Relaxed surfaces of Zn3Hf5In2Au10 (I4/mmm)

Miller indices refer to the conventional cell with roughly a = 4.7 Å, c = 32.9 Å. A slab's termination, or an adsorbate's site, needn't be the most stable one. Unless it was free, the lattice is the bulk crystal's, which may come from another functional.

A (101) slab (30 Au, 15 Hf, 6 In and 9 Zn atoms), relaxed in r2SCAN with the first 22 atoms held:
60
Lattice="4.6583 0 0 -2.3291 16.8549 0 0 0 28.5978" pbc="T T F"
Au 2.329 10.814 11.871
In 0 12.555 12.114
Au 2.329 14.297 12.357
Hf 0 15.889 12.579
Au 0 0.627 12.801
In 2.329 2.369 13.044
Au 0 4.11 13.287
Hf 2.329 5.712 13.51
Au 0 7.301 13.732
Zn 2.329 8.918 13.958
Au 0 10.492 14.177
Hf 2.329 12.232 14.42
Au 0 13.975 14.663
Zn 2.329 15.567 14.886
Au 2.329 0.305 15.108
Hf 0 2.048 15.351
Au 2.329 3.788 15.594
Zn 0 5.362 15.813
Au 2.329 6.979 16.039
Hf 0 8.568 16.261
Au 2.329 10.17 16.484
In 0 11.911 16.727
In 0 13.322 7.561
Au 2.329 14.944 7.924
Hf 0 16.524 8.049
In 2.329 3.031 8.169
Au 0 1.164 8.292
Au 0 4.947 8.882
Au 0 8.079 8.882
Hf 2.329 6.51 9.066
Au 0 11.024 9.157
Zn 2.329 9.566 9.367
Hf 2.329 12.689 9.705
Au 0 14.648 10.12
Zn 2.329 16.215 10.367
Au 2.329 0.996 10.464
Hf 0 2.721 10.724
Au 2.329 4.396 10.891
Zn 0 6.048 11.316
Au 2.329 7.651 11.54
Hf 0 9.233 11.461
Au 2.329 13.646 16.986
Au 2.329 16.842 17.271
Hf 0 15.255 17.361
In 2.329 1.746 17.618
Au 0 3.529 17.836
Au 0 6.621 18.164
Zn 2.329 8.236 18.334
Hf 2.329 5.05 18.423
Hf 2.329 11.459 19.012
Au 0 13.235 19.317
Zn 2.329 14.998 19.431
Hf 0 1.267 19.77
Au 0 16.454 19.918
Au 0 10.467 20.142
Au 2.329 2.887 20.285
Zn 0 4.522 20.409
Hf 0 7.568 20.61
Au 2.329 9.049 20.735
Au 2.329 5.996 21.007

A (101) slab (30 Au, 15 Hf, 6 In and 9 Zn atoms), relaxed in r2SCAN with the first 22 atoms held:
60
Lattice="4.6583 0 0 -2.3291 16.8549 0 0 0 28.6211" pbc="T T F"
Au 2.329 4.432 11.894
Zn 0 6.006 12.114
Au 2.329 7.623 12.339
Hf 0 9.212 12.561
Au 2.329 10.814 12.784
In 0 12.555 13.027
Au 2.329 14.297 13.27
Hf 0 15.889 13.493
Au 0 0.627 13.715
In 2.329 2.369 13.958
Au 0 4.11 14.201
Hf 2.329 5.712 14.424
Au 0 7.301 14.646
Zn 2.329 8.918 14.872
Au 0 10.492 15.091
Hf 2.329 12.232 15.334
Au 0 13.975 15.577
Zn 2.329 15.567 15.799
Au 2.329 0.305 16.022
Hf 0 2.048 16.265
Au 2.329 3.788 16.508
Zn 0 5.362 16.727
Zn -0.004 6.839 7.809
Au 2.326 8.301 7.858
Hf -0.003 9.855 8.03
In -0.002 13.232 8.145
Au 2.326 11.363 8.242
Au 2.327 14.99 8.757
Hf -0.003 16.533 8.987
Au -0.003 1.202 9.14
In 2.327 2.985 9.076
Au -0.002 4.687 9.431
Hf 2.327 6.243 9.725
Au -0.001 8.007 10.166
Zn 2.328 9.588 10.345
Au 0 11.219 10.432
Hf 2.329 12.888 10.714
Au 0.001 14.583 10.927
Zn 2.329 16.206 11.258
Au 2.329 1.004 11.399
Hf 0 2.703 11.623
Au 2.329 6.859 17.112
Hf 0 8.55 17.279
Au 2.33 10.173 17.264
In 0 11.931 17.603
Au 2.33 13.714 17.798
Au 0.001 0.025 18.186
In 2.329 1.733 18.432
Hf 0.001 15.25 18.369
Hf 2.33 4.804 19.132
Au 0.001 6.476 19.173
Zn 2.328 8.404 19.388
Au -0.002 9.877 19.797
Hf 2.328 11.552 19.764
Au 0.001 3.783 20.263
Au -0.001 13.139 20.29
Zn 2.329 14.748 20.351
Hf 0.001 0.903 20.72
Au 0.001 16.16 21.003
Au 2.33 2.379 21.057

A (1 1 10) slab (50 Au, 25 Hf, 10 In and 15 Zn atoms), relaxed in r2SCAN:
100
Lattice="6.5878 0 0 0 23.45 0 0 0 24.543" pbc="T T F"
In 0 0.453 7.305
In 0 9.814 7.27
Au 1.547 21.39 7.265
Au 5.041 21.39 7.265
Au 1.646 7.363 7.361
Au 4.942 7.363 7.361
Au 1.852 2.659 7.628
Au 4.736 2.659 7.628
Hf 3.294 5.093 7.583
Au 1.799 12.094 7.635
Au 4.789 12.094 7.635
Zn 0 4.959 7.687
Hf 3.294 14.453 7.696
Au 1.788 16.821 7.69
Au 4.8 16.821 7.69
Zn 0 18.995 7.685
Hf 3.294 0.162 7.806
Hf 3.294 9.675 7.847
Zn 0 14.428 7.811
Hf 3.294 19.25 7.79
Hf 0 7.28 9.649
Hf 0 21.339 9.628
Hf 0 2.681 9.769
Hf 0 12.178 9.815
Hf 0 16.632 9.837
Au 1.77 4.886 9.863
Au 4.818 4.886 9.863
In 3.294 7.387 9.946
Au 1.52 0.326 10.01
Au 5.068 0.326 10.01
Au 1.457 9.771 9.999
Au 5.131 9.771 9.999
Au 1.791 14.409 9.999
Au 4.797 14.409 9.999
Au 1.607 18.947 9.991
Au 4.981 18.947 9.991
In 3.294 21.405 10.009
Zn 3.294 2.522 10.098
Zn 3.294 11.993 10.071
Zn 3.294 16.746 10.168
Zn 0 14.342 12.13
Au 1.552 2.596 12.23
Au 5.036 2.596 12.23
In 0 5.016 12.151
Au 1.54 7.456 12.24
Au 5.048 7.456 12.24
Hf 3.294 9.751 12.166
Zn 0 0.316 12.272
Hf 3.294 0.316 12.272
Hf 3.294 5.04 12.263
Au 1.553 12.042 12.272
Au 5.035 12.042 12.272
Au 1.54 16.627 12.303
Au 5.048 16.627 12.303
Hf 3.294 19.043 12.28
Au 1.552 21.487 12.313
Au 5.036 21.487 12.313
Zn 0 9.741 12.413
Hf 3.294 14.332 12.377
In 0 19.067 12.392
Zn 3.294 7.337 14.375
Zn 3.294 21.561 14.445
Au 1.52 0.307 14.534
Au 5.068 0.307 14.534
In 3.294 2.678 14.534
Au 1.791 9.674 14.544
Au 4.797 9.674 14.544
Zn 3.294 12.09 14.472
Au 1.457 14.312 14.544
Au 5.131 14.312 14.544
Au 1.607 5.136 14.552
Au 4.981 5.136 14.552
In 3.294 16.696 14.597
Hf 0 7.451 14.707
Hf 0 11.905 14.728
Au 1.77 19.197 14.68
Au 4.818 19.197 14.68
Hf 0 21.402 14.774
Hf 0 2.744 14.915
Hf 0 16.803 14.894
Hf 3.294 0.471 16.737
Zn 0 9.655 16.732
Hf 3.294 14.408 16.696
Hf 3.294 4.833 16.753
Hf 3.294 9.63 16.847
Zn 0 5.088 16.858
Au 1.788 7.262 16.853
Au 4.8 7.262 16.853
Au 1.799 11.989 16.908
Au 4.789 11.989 16.908
Zn 0 19.124 16.856
Au 1.852 21.424 16.915
Au 4.736 21.424 16.915
Hf 3.294 18.99 16.96
In 0 0.18 17.238
Au 1.646 16.72 17.182
Au 4.942 16.72 17.182
Au 1.547 2.693 17.278
Au 5.041 2.693 17.278
In 0 14.269 17.273

A (100) slab (50 Au, 25 Hf, 10 In and 15 Zn atoms), relaxed in r2SCAN:
100
Lattice="4.6583 0 0 0 33.3864 0 0 0 24.3165" pbc="T T F"
Au 0 8.638 7.149
Au 0 15.139 7.11
Au 0 18.247 7.11
Au 0 24.749 7.149
In 2.329 3.225 7.279
In 2.329 30.162 7.279
Au 0 11.957 7.426
Zn 2.329 16.693 7.444
Au 0 21.429 7.426
Au 0 1.521 7.523
Zn 2.329 10.178 7.458
Zn 2.329 23.209 7.458
Au 0 31.866 7.523
Hf 2.329 0 7.598
Hf 2.329 13.606 7.649
Hf 2.329 19.78 7.649
Au 0 5.606 7.803
Au 0 27.781 7.803
Hf 2.329 7.239 7.896
Hf 2.329 26.147 7.896
Hf 0 16.693 9.427
Hf 0 9.981 9.489
Hf 0 23.406 9.489
Au 2.329 5.022 9.611
Au 2.329 28.364 9.611
Hf 0 3.385 9.701
Hf 0 30.001 9.701
Au 2.329 11.614 9.777
Au 2.329 21.772 9.777
Zn 0 0 9.942
Au 2.329 1.638 9.853
In 0 13.4 9.926
Au 2.329 15.153 9.933
Au 2.329 18.233 9.933
In 0 19.986 9.926
Au 2.329 31.749 9.853
Zn 0 6.801 10.162
Au 2.329 8.521 10.213
Au 2.329 24.865 10.213
Zn 0 26.585 10.162
Hf 2.329 0 12.158
Au 0 1.68 12.158
In 2.329 3.365 12.158
Au 0 4.979 12.158
Hf 2.329 6.549 12.158
Au 0 8.644 12.158
Zn 2.329 10.338 12.158
Au 0 11.608 12.158
Hf 2.329 13.381 12.158
Au 0 15.251 12.158
Zn 2.329 16.693 12.158
Au 0 18.136 12.158
Hf 2.329 20.005 12.158
Au 0 21.778 12.158
Zn 2.329 23.049 12.158
Au 0 24.742 12.158
Hf 2.329 26.838 12.158
Au 0 28.407 12.158
In 2.329 30.021 12.158
Au 0 31.707 12.158
Au 2.329 8.521 14.103
Au 2.329 24.865 14.103
Zn 0 6.801 14.155
Zn 0 26.585 14.155
Zn 0 0 14.374
In 0 13.4 14.391
Au 2.329 15.153 14.383
Au 2.329 18.233 14.383
In 0 19.986 14.391
Au 2.329 1.638 14.463
Au 2.329 11.614 14.539
Au 2.329 21.772 14.539
Au 2.329 31.749 14.463
Hf 0 3.385 14.616
Hf 0 30.001 14.616
Au 2.329 5.022 14.706
Au 2.329 28.364 14.706
Hf 0 9.981 14.828
Hf 0 23.406 14.828
Hf 0 16.693 14.889
Hf 2.329 7.239 16.421
Hf 2.329 26.147 16.421
Au 0 5.606 16.513
Au 0 27.781 16.513
Hf 2.329 0 16.718
Hf 2.329 13.606 16.668
Hf 2.329 19.78 16.668
Au 0 1.521 16.793
Au 0 31.866 16.793
Zn 2.329 10.178 16.858
Au 0 11.957 16.89
Zn 2.329 16.693 16.873
Au 0 21.429 16.89
Zn 2.329 23.209 16.858
In 2.329 3.225 17.037
In 2.329 30.162 17.037
Au 0 8.638 17.167
Au 0 15.139 17.206
Au 0 18.247 17.206
Au 0 24.749 17.167

A (105) slab (30 Au, 15 Hf, 6 In and 9 Zn atoms), relaxed in r2SCAN with the first 25 atoms held:
60
Lattice="4.6583 0 0 -2.3291 20.354 0 0 0 26.4936" pbc="T T F"
Zn 2.329 4.187 11.316
In 0 8.264 11.32
Zn 2.329 12.358 11.337
Zn 0 0.176 11.358
In 0 16.452 11.353
Au 0 5.49 12.225
Au 2.329 1.515 12.292
Au 2.329 9.707 12.327
Au 0 13.677 12.257
Au 2.329 17.894 12.358
Hf 0 2.831 13.21
Hf 2.329 6.931 13.23
Hf 0 11.026 13.247
Hf 2.329 15.12 13.263
Hf 0 19.22 13.284
Au 2.329 4.157 14.135
Au 0 0.182 14.202
Au 0 8.374 14.237
Au 2.329 12.344 14.167
Au 0 16.561 14.269
Zn 2.329 1.521 15.136
In 0 5.599 15.141
Zn 2.329 9.693 15.157
In 0 13.787 15.173
Zn 2.329 17.865 15.178
In 0 11.09 7.59
Zn -0.001 2.799 7.914
Zn 2.329 15.225 7.889
Au 2.329 12.543 8.242
Au 0 16.444 8.45
Au 2.327 4.148 8.601
Au -0.001 8.449 8.551
Au 0 0.175 8.726
Au 2.327 6.998 9.184
Hf 0 13.779 9.211
Hf 2.328 9.828 9.319
Hf 2.329 1.534 9.391
Hf -0.002 5.565 9.425
Hf 2.329 17.729 9.467
Au 0 19.161 9.943
Au 0 2.908 10.542
Au -0.001 11.197 10.504
Au 2.329 14.872 10.551
Au 0 10.908 15.974
Au 0.001 19.142 15.957
Au 2.329 7.08 16.284
Au 0.001 2.877 16.437
Hf 2.33 4.323 16.99
Hf 0.002 0.178 17.083
Hf 0 8.322 17.146
Hf 2.329 12.348 17.128
Hf 0.001 16.489 17.072
Au 2.33 15.13 17.624
Au 2.331 1.538 17.748
Au 0.002 5.625 17.944
Au 2.329 9.653 17.947
Au 2.331 17.943 17.916
Au 0 13.642 17.965
Zn 0.002 19.287 18.583
In 0 10.983 18.881

A (103) slab (30 Au, 15 Hf, 6 In and 9 Zn atoms), relaxed in r2SCAN with the first 25 atoms held:
60
Lattice="4.6583 0 0 -2.3291 18.0966 0 0 0 28.6817" pbc="T T F"
Au 0 9.419 11.797
Hf 0 3.784 11.963
Au 2.329 16.529 12.248
Zn 2.329 10.902 12.418
Au 2.329 5.276 12.588
Hf 0 18.021 12.873
Au 0 12.385 13.039
In 0 6.897 13.266
Au 0 1.404 13.492
Hf 2.329 14.008 13.718
Au 2.329 8.52 13.946
Zn 2.329 2.91 14.123
Au 0 15.629 14.397
Hf 0 10.003 14.566
Au 0 4.376 14.736
Zn 2.329 17.095 15.01
Au 2.329 11.486 15.187
Hf 2.329 5.997 15.415
Au 2.329 0.505 15.641
In 0 13.109 15.866
Au 0 7.62 16.094
Hf 0 1.985 16.26
Au 2.329 14.73 16.545
Zn 2.329 9.103 16.715
Au 2.329 3.477 16.885
Au 0.003 11.493 7.692
Au 0.004 0.518 8.402
Zn 2.331 12.726 8.386
Au 0.004 17.12 8.601
Au 0.001 14.285 8.773
Hf 2.333 1.886 8.875
In 0.001 8.715 8.931
Au 0.004 3.46 9.074
Hf 2.333 15.907 9.478
Au 2.33 10.171 9.665
Zn 2.332 4.723 9.923
Au 0.001 6.15 10.117
Hf 0 11.793 10.268
Zn 0 0.774 10.933
Hf 2.329 7.664 10.987
Au 2.33 13.246 11.004
Au 2.328 2.262 11.49
In 0.002 14.979 11.558
Au 0 10.596 17.252
Hf 0.001 16.124 17.403
Au 2.331 17.682 17.599
In -0.002 5.178 17.819
Zn 2.331 1.105 18.185
Hf 2.328 12.289 18.172
Hf -0.005 8.215 18.783
Au 2.325 6.694 18.854
Au -0.002 13.736 19.087
Au 2.325 9.687 19.345
Zn 2.327 15.157 19.275
Hf 2.327 3.976 19.49
Au -0.002 2.597 19.598
In -0.004 11.137 20.104
Au -0.003 16.395 20.22
Hf 2.326 17.94 20.234
Au 2.326 1.288 20.724

A (118) slab (40 Au, 20 Hf, 8 In and 12 Zn atoms), relaxed in r2SCAN:
80
Lattice="6.5878 0 0 3.2939 21.2663 0 0 0 25.3422" pbc="T T F"
Au 4.998 20.63 7.694
Au 4.974 15.77 7.822
Zn 3.349 18.023 7.862
In 3.12 13.646 7.951
Au 4.631 11.137 8.191
Au 7.801 15.936 8.285
Hf 6.439 13.357 8.357
Hf 6.095 18.228 8.377
Au 8.251 11.18 8.454
In 3.25 4.369 8.992
Au 5.054 6.672 9.046
Hf 6.407 9.137 8.973
Au 1.522 1.941 9.127
Zn 3.286 8.897 9.068
Au 1.444 6.801 9.223
Au 5.028 1.941 9.393
Hf 6.623 4.333 9.436
Hf 3.265 20.866 9.744
Zn 6.749 20.932 9.8
Au 8.33 18.538 9.879
Hf 3.386 16.151 10.114
Au 4.966 13.888 10.569
Au 8.116 14.031 10.632
Au 4.639 18.557 10.565
Hf 3.331 11.541 10.722
Zn 6.461 16.286 10.658
In 6.689 11.594 10.987
Hf 3.382 6.989 11.335
Au 1.493 9.09 11.261
Au 5.072 9.271 11.386
Hf 3.22 2.166 11.513
Zn 6.505 6.781 11.486
Au 4.833 4.563 11.606
Au 1.747 4.711 11.674
In 6.674 2.284 11.832
Au 4.891 21.069 12.045
Au 8.346 21.217 12.172
Hf 6.731 18.877 12.322
Au 8.381 16.554 12.491
Zn 3.401 14.262 12.631
Zn 3.187 18.926 12.711
Au 4.794 16.634 12.851
Hf 6.445 14.312 13.021
Au 4.83 11.971 13.17
Au 8.284 12.119 13.298
In 3.207 9.638 13.51
Au 1.547 7.211 13.668
Au 5.049 7.359 13.736
Hf 6.662 9.756 13.829
Zn 3.377 5.141 13.856
Au 4.81 2.651 13.956
Hf 6.5 4.933 14.007
Au 1.801 2.832 14.081
In 3.192 0.328 14.356
Hf 6.551 0.381 14.62
Zn 6.715 16.902 14.684
Au 5.06 19.157 14.71
Au 8.536 14.631 14.777
Au 8.21 19.301 14.773
Hf 3.202 17.037 15.228
Zn 6.426 12.257 15.543
Au 4.846 14.651 15.463
Hf 3.323 12.322 15.598
Hf 3.259 7.589 15.906
Au 4.853 9.981 15.95
Au 1.85 5.121 16.119
Au 1.772 9.981 16.215
Zn 6.595 3.025 16.274
Au 4.827 5.25 16.296
Hf 3.475 2.785 16.369
In 6.631 7.552 16.35
Au 1.63 0.742 16.888
Hf 7.081 14.96 16.965
Hf 6.737 19.832 16.985
Au 5.374 17.253 17.058
Au 5.251 0.785 17.151
In 3.467 19.542 17.391
Zn 3.239 15.165 17.481
Au 8.201 17.418 17.521
Au 8.178 12.558 17.649

A (107) slab (40 Au, 20 Hf, 8 In and 12 Zn atoms), relaxed in r2SCAN with the first 31 atoms held:
80
Lattice="4.6583 0 0 -2.3291 23.3341 0 0 0 28.6204" pbc="T T F"
Au 0 20.491 11.914
Hf 0 3.864 11.954
Au 2.329 10.792 12.208
In 0 17.606 12.352
Au 0 1.089 12.499
Hf 2.329 7.906 12.645
Au 0 14.72 12.789
Zn 2.329 21.628 13.024
Au 2.329 5.021 13.084
Hf 0 11.942 13.332
Zn 2.329 2.257 13.64
Au 2.329 18.863 13.58
Au 0 9.165 13.875
Hf 2.329 15.979 14.019
Au 0 22.796 14.165
In 0 6.279 14.312
Au 2.329 13.093 14.455
Hf 0 20.02 14.71
Au 0 3.394 14.75
Zn 2.329 10.315 14.998
Au 0 17.236 15.246
Hf 0 0.609 15.286
Au 2.329 7.537 15.541
In 0 14.351 15.684
Au 2.329 21.168 15.831
Hf 2.329 4.651 15.978
Au 0 11.465 16.122
Au 2.329 1.767 16.416
Zn 2.329 18.373 16.357
Hf 0 8.688 16.664
Au 2.329 15.608 16.913
In 0 13.063 7.775
Au 2.329 6.043 7.961
Au 2.329 8.845 8.057
Au 0 10.327 8.328
Hf 2.329 3.267 8.505
Au 2.329 0.513 8.638
Hf 0 7.436 8.646
Au 2.329 14.339 8.708
Zn 2.329 17.064 8.799
Au 0 4.572 8.967
In 0 20.918 8.968
Hf 2.329 11.454 9.294
Au 0 18.187 9.383
Zn 0 1.677 9.587
Hf 0 15.415 9.82
Au 2.329 22.249 9.834
Zn 2.329 5.586 10.516
Hf 2.329 19.431 10.564
Au 0 12.632 10.655
In 0 9.583 11.002
Au 2.329 2.648 11.083
Au 0 6.757 11.298
Au 2.329 16.141 11.307
Hf 0 23.196 11.302
Zn 2.329 13.514 11.694
Zn 0 22.345 16.874
Au 0 5.826 17.335
Au 0 19.367 17.334
Hf 2.329 12.767 17.391
In 0 2.99 17.541
Au 2.329 9.929 17.567
Zn 2.329 7.016 18.114
Hf 0 16.575 18.221
Au 2.329 23.108 18.409
Hf 2.329 20.343 18.712
Au 0 13.814 18.949
Hf 2.329 1.163 19.106
In 0 10.926 19.244
Au 2.329 17.636 19.393
Zn 2.329 14.956 19.516
Au 0 21.636 19.458
Au 0 7.881 19.73
Hf 0 5.029 19.967
Zn 0 18.924 19.979
Au 2.329 12.212 20.068
Au 0 2.185 20.178
Hf 2.329 9.224 20.159
Au 2.329 3.63 20.64
Au 2.329 6.43 20.655

A (102) slab (50 Au, 25 Hf, 10 In and 15 Zn atoms), relaxed in r2SCAN:
100
Lattice="4.6583 0 0 0 34.6619 0 0 0 25.7839" pbc="T T F"
In 0 13.006 7.574
Au 0 22.003 7.595
Au 2.329 32.241 7.739
Hf 0 30.732 7.894
Au 0 4.682 8.022
Au 0 7.656 8.124
Au 2.329 14.512 8.226
Zn 2.329 23.306 8.175
Au 2.329 3.19 8.263
Au 0 27.942 8.412
Hf 2.329 6.092 8.472
Zn 0 33.581 8.544
Hf 0 16.058 8.614
Au 0 24.921 8.557
Au 2.329 0.365 8.725
Au 0 10.49 8.788
Au 2.329 17.522 8.799
In 0 19.273 8.788
Zn 2.329 9.058 8.916
Hf 2.329 26.401 8.861
Hf 0 2.008 9.211
In 2.329 29.421 9.517
Hf 2.329 11.999 9.601
Au 2.329 20.899 9.607
Hf 0 22.553 10.135
Au 0 13.865 10.331
Zn 0 5.308 10.539
Au 0 31.125 10.498
Hf 2.329 32.738 10.459
Au 2.329 24.257 10.73
Hf 0 8.405 10.783
Zn 2.329 15.492 10.808
Au 2.329 6.818 10.991
Au 0 17.105 11.188
Au 0 34.333 11.182
Zn 0 25.753 11.262
Hf 2.329 18.708 11.444
Au 2.329 27.302 11.423
In 2.329 1.385 11.513
Au 2.329 9.77 11.696
Au 0 3.024 11.764
In 0 11.46 11.864
Au 0 20.364 11.976
Hf 0 28.795 11.99
Zn 2.329 21.873 12.158
Hf 2.329 4.469 12.419
Au 2.329 13.188 12.391
Au 2.329 30.633 12.516
Au 0 23.306 12.813
Hf 0 14.827 12.892
Zn 0 32.158 12.892
Au 0 6.347 12.971
Au 2.329 33.683 13.268
Au 2.329 16.466 13.393
Hf 2.329 25.185 13.365
Zn 2.329 7.78 13.626
Hf 0 0.859 13.794
Au 0 9.289 13.808
In 0 18.194 13.919
Au 0 26.63 14.02
Au 2.329 19.884 14.088
Hf 2.329 10.946 14.34
In 2.329 28.269 14.271
Au 2.329 2.352 14.361
Zn 0 3.901 14.522
Au 0 12.549 14.596
Au 0 29.983 14.602
Au 2.329 22.836 14.793
Zn 2.329 14.162 14.976
Hf 0 21.249 15.001
Au 2.329 5.397 15.053
Zn 0 24.346 15.245
Hf 2.329 31.578 15.325
Au 0 33.191 15.286
Au 0 15.789 15.453
Hf 0 7.101 15.649
Au 2.329 8.755 16.177
Hf 2.329 17.655 16.183
In 2.329 0.232 16.267
Hf 0 27.646 16.573
Hf 2.329 3.252 16.923
Zn 2.329 20.595 16.868
In 0 10.381 16.996
Au 2.329 12.131 16.985
Au 0 19.163 16.996
Au 2.329 29.289 17.059
Au 0 4.733 17.227
Hf 0 13.595 17.17
Zn 0 30.735 17.239
Hf 2.329 23.562 17.312
Au 0 1.711 17.372
Au 2.329 26.463 17.521
Zn 2.329 6.348 17.609
Au 2.329 15.142 17.557
Au 0 21.997 17.66
Au 0 24.971 17.762
Hf 0 33.584 17.89
Au 2.329 32.075 18.045
Au 0 7.651 18.189
In 0 16.647 18.21
